Relaxed surfaces of BaNiO2 (Cmcm)

Miller indices refer to the conventional cell with roughly a = 5.7 Å, b = 9.2 Å, c = 4.8 Å. A slab's termination, or an adsorbate's site, needn't be the most stable one. Unless it was free, the lattice is the bulk crystal's, which may come from another functional.

A (241) slab (28 Ba, 28 Ni and 56 O atoms), relaxed in r2SCAN+U with the first 38 atoms held:
112
Lattice="10.85 0 0 4.3084 13.7729 0 0 0 27.6027" pbc="T T F"
Ba 8.667 1.265 11.898
Ba 10.822 8.152 11.898
Ni 5.272 0.999 12.12
Ni 7.426 7.885 12.12
Ba 1.877 0.732 12.343
Ba 4.031 7.619 12.343
O 6.633 6.293 12.739
O 8.787 13.18 12.739
O 10.706 2.792 12.943
O 12.86 9.678 12.943
O 4.071 2.167 12.979
Ni 8.466 5.923 12.961
O 6.225 9.053 12.979
Ni 10.62 12.809 12.961
O 10.298 5.552 13.183
O 12.452 12.438 13.183
Ba 2.05 4.226 13.579
Ba 4.204 11.113 13.579
Ni 9.505 3.96 13.801
Ni 11.659 10.846 13.801
Ba 6.109 3.694 14.024
Ba 8.264 10.58 14.024
O 8.712 2.368 14.419
O 10.866 9.255 14.419
Ni 10.544 1.997 14.642
O 4.089 5.753 14.623
Ni 12.698 8.884 14.642
O 6.243 12.639 14.623
O 8.304 5.128 14.66
O 10.458 12.015 14.66
O 1.526 1.627 14.864
O 3.681 8.513 14.864
Ba 4.129 0.301 15.26
Ba 6.283 7.188 15.26
Ni 0.733 0.035 15.482
Ni 2.888 6.921 15.482
Ba 10.342 6.655 15.705
Ba 12.496 13.541 15.705
Ni 7.993 5.224 7.92
O 7.06 6.809 8.07
O 9.648 4.61 8.205
O 7.51 3.508 8.332
O 13.393 8.47 8.303
Ba 4.984 8.585 8.498
Ba 2.431 2.146 8.621
Ni 9.25 2.851 8.64
Ni 11.831 9.244 8.783
O 10.994 2.328 8.894
Ba 6.444 1.538 9.036
Ba 8.826 8.275 9.017
O 8.884 1.104 9.363
O 11.342 7.65 9.444
O 10.586 10.409 9.395
O 4.376 3.703 9.579
O 6.539 10.753 9.6
Ni 10.716 0.65 9.688
Ni 2.289 7.214 9.679
O 5.989 13.714 9.743
O 4.064 6.592 9.856
Ba 6.388 5.235 10.233
Ba 8.726 11.882 10.304
Ni 5.266 12.003 10.282
Ni 3.208 4.975 10.369
Ba 10.771 4.664 10.527
Ba 12.851 11.444 10.712
O 2.418 3.382 11.027
O 4.555 10.379 11.011
O 14.784 13.098 11.033
O 2.004 6.144 11.218
Ni 4.227 2.964 11.262
O 8.638 6.732 11.268
Ni 6.359 9.932 11.259
O 10.769 13.583 11.252
O 6.076 2.56 11.455
O 8.201 9.48 11.451
O 2.083 5.36 16.148
O 4.268 12.213 16.152
O 10.371 1.188 16.335
Ni 3.932 4.956 16.341
Ni 6.109 11.761 16.344
O 6.156 1.776 16.384
O 12.549 8.11 16.35
O 5.741 4.538 16.575
O 8.534 8.595 16.57
O 7.913 11.313 16.591
Ba 10.468 10.249 16.891
Ba 8.239 3.256 17.075
Ni 4.952 2.945 17.234
Ni 7.203 9.69 17.321
Ba 3.743 9.811 17.299
Ba 1.771 2.685 17.369
O 4.096 1.328 17.747
Ni 5.871 0.706 17.924
Ni 8.293 7.27 17.915
O 6.479 7.979 17.86
O 3.784 4.217 18.024
O 5.929 10.94 18.002
O 7.668 0.27 18.158
O 10.125 6.816 18.24
O 12.732 11.284 18.208
Ba 12.566 6.382 18.566
Ba 14.492 13.418 18.586
O 8.016 5.592 18.708
Ni 11.487 12.449 18.819
Ni 9.76 5.069 18.963
Ba 5.729 5.774 18.982
Ba 7.484 13.108 19.105
O 11.5 4.412 19.271
O 9.925 13.223 19.3
O 9.362 3.31 19.398
O 1.1 1.111 19.533
Ni 11.016 2.696 19.683

A (101) slab (12 Ba, 12 Ni and 24 O atoms), relaxed in r2SCAN+U with the first 18 atoms held:
48
Lattice="7.4419 0 0 0 9.2312 0 0 0 26.769" pbc="T T F"
Ba 2.273 6.041 11.556
Ba 5.994 7.806 11.556
O 5.025 5.358 12.359
O 1.304 8.489 12.359
Ni 3.03 0 12.47
Ni 6.751 4.616 12.47
O 4.757 0.742 12.581
O 1.036 3.873 12.581
Ba 0.067 1.426 13.384
Ba 3.788 3.19 13.384
O 2.819 0.742 14.188
O 6.54 3.873 14.188
Ni 4.546 0 14.299
Ni 0.825 4.616 14.299
O 2.551 5.358 14.41
O 6.272 8.489 14.41
Ba 5.303 6.041 15.213
Ba 1.582 7.806 15.213
Ba 6.947 6.04 8.202
O 1.83 5.091 8.638
O 5.992 8.39 8.624
Ni 0.013 0.138 8.828
O 5.32 4.066 8.821
Ni 3.486 4.477 8.825
O 1.75 0.782 8.955
Ba 4.339 1.144 9.361
Ba 0.824 3.098 9.93
O 7.255 0.695 10.525
O 3.51 3.797 10.505
Ni 5.193 4.637 10.601
Ni 1.553 9.183 10.627
O 6.937 5.358 10.733
O 3.285 8.489 10.807
O 0.57 5.357 15.962
O 4.36 8.488 16.036
Ni 2.302 4.663 16.142
O 4.042 3.92 16.244
Ni 6.104 9.21 16.168
O 0.346 0.819 16.264
Ba 3.032 1.518 16.839
Ba 6.958 3.472 17.408
O 2.105 3.833 17.814
Ni 0.37 0.138 17.944
O 5.977 0.55 17.948
Ni 3.842 4.478 17.941
O 5.306 5.456 18.145
O 2.026 8.756 18.131
Ba 4.35 7.807 18.567

A (332) slab (32 Ba, 32 Ni and 64 O atoms), relaxed in r2SCAN+U with the first 48 atoms held:
128
Lattice="10.8648 0 0 -0.6108 17.256 0 0 0 26.6026" pbc="T T F"
Ni 2.411 0.786 11.383
Ni 7.843 0.786 11.383
Ni 4.822 9.414 11.383
Ni 10.254 9.414 11.383
O 3.527 10.777 11.493
O 8.96 10.777 11.493
O 1.833 16.238 11.919
O 7.265 16.238 11.919
Ba 2.1 13.304 12.004
Ba 7.532 13.304 12.004
Ba 4.522 16.113 12.102
Ba 9.954 16.113 12.102
O 4.788 13.179 12.187
O 10.221 13.179 12.187
O 3.705 1.384 12.613
O 9.137 1.384 12.613
Ni 2.411 2.747 12.723
Ni 7.843 2.747 12.723
Ni 4.822 11.375 12.723
Ni 10.254 11.375 12.723
O 1.116 4.109 12.833
O 6.549 4.109 12.833
Ba 5.121 6.637 13.344
Ba 10.554 6.637 13.344
O 4.855 9.57 13.259
O 10.287 9.57 13.259
Ba 2.111 9.445 13.442
Ba 7.544 9.445 13.442
O 2.378 6.512 13.527
O 7.81 6.512 13.527
O 0.683 11.972 13.952
O 6.116 11.972 13.952
Ni 2.411 4.707 14.063
Ni 7.843 4.707 14.063
Ni 4.822 13.335 14.063
Ni 10.254 13.335 14.063
O 3.527 14.698 14.173
O 8.96 14.698 14.173
O 2.444 2.903 14.599
O 7.876 2.903 14.599
Ba 2.1 17.225 14.683
Ba 7.532 17.225 14.683
Ba 5.133 2.778 14.782
Ba 10.565 2.778 14.782
O 4.788 17.1 14.866
O 10.221 17.1 14.866
O 3.705 5.305 15.292
O 9.137 5.305 15.292
Ba 2 1.236 8.07
Ba 4.508 16.347 8.134
O 6.927 15.486 8.235
O 1.827 15.777 8.195
O 4.335 1.376 8.28
Ba 7.595 2.391 8.277
O 9.928 3.458 8.415
O 6.129 4.285 8.733
Ni 7.374 13.793 8.689
Ni 2.079 14.008 8.677
Ni 9.671 5.206 8.772
O 3.536 6.862 8.848
O 8.953 6.918 8.83
Ni 4.776 5.446 8.861
O 7.359 12.002 9.011
O 1.927 12.244 9.076
Ba 2.125 9.343 9.298
Ba 7.586 9.295 9.256
O 10.236 9.326 9.528
O 4.78 9.356 9.522
Ba 4.634 12.175 9.589
Ba 10.006 12.272 9.561
Ni 10.304 7.467 9.938
O 8.424 14.535 9.944
Ni 4.818 7.525 10.006
O 3.154 14.693 9.952
Ni 7.159 15.939 10.026
Ni 1.775 16.016 10.049
O 6.626 0.184 10.086
O 1.146 0.179 10.173
O 10.312 5.624 10.432
Ba 4.977 2.578 10.482
O 4.797 5.742 10.643
Ba 10.538 2.801 10.817
Ba 7.46 5.581 10.757
Ba 2.126 5.66 10.791
O 2.327 2.6 10.85
O 7.783 2.592 10.864
O 0.743 8.069 11.221
O 6.163 8.11 11.238
Ni 2.403 6.658 15.409
Ni 7.839 6.683 15.418
Ni 4.813 15.287 15.428
Ni 10.234 15.304 15.431
O 1.075 7.985 15.546
O 6.52 8.057 15.586
O 4.861 13.462 15.897
O 10.293 13.49 15.917
Ba -0.249 10.543 16.042
Ba 5.149 10.497 16.015
Ba 2.161 13.366 16.006
O 2.421 10.394 16.135
Ba 7.473 13.498 16.242
O 7.809 10.481 16.435
O 6.111 15.918 16.584
Ni 5.601 0.094 16.676
O 0.621 15.828 16.669
Ni 0.116 0.096 16.764
O 9.703 1.524 16.826
Ni 2.408 8.601 16.772
Ni 7.835 8.636 16.867
O 4.334 1.322 16.996
Ba 8.153 3.864 17.261
Ba 2.53 4.012 17.256
O 2.463 6.763 17.265
O 7.893 6.781 17.265
Ba 10.526 6.838 17.55
Ba 5.147 6.867 17.568
O -0.053 4.03 17.772
O 5.483 4.214 17.804
Ni 5.165 2.517 17.929
O 3.686 9.273 17.923
Ni 2.527 10.748 17.909
O 9.229 9.13 17.956
Ni 10.766 2.218 18.097
Ni 8.559 10.863 18.061
O 1.334 12.073 18.083
O 8.458 12.597 18.408
O 0.325 0.558 18.489
Ba -0.322 13.915 18.535
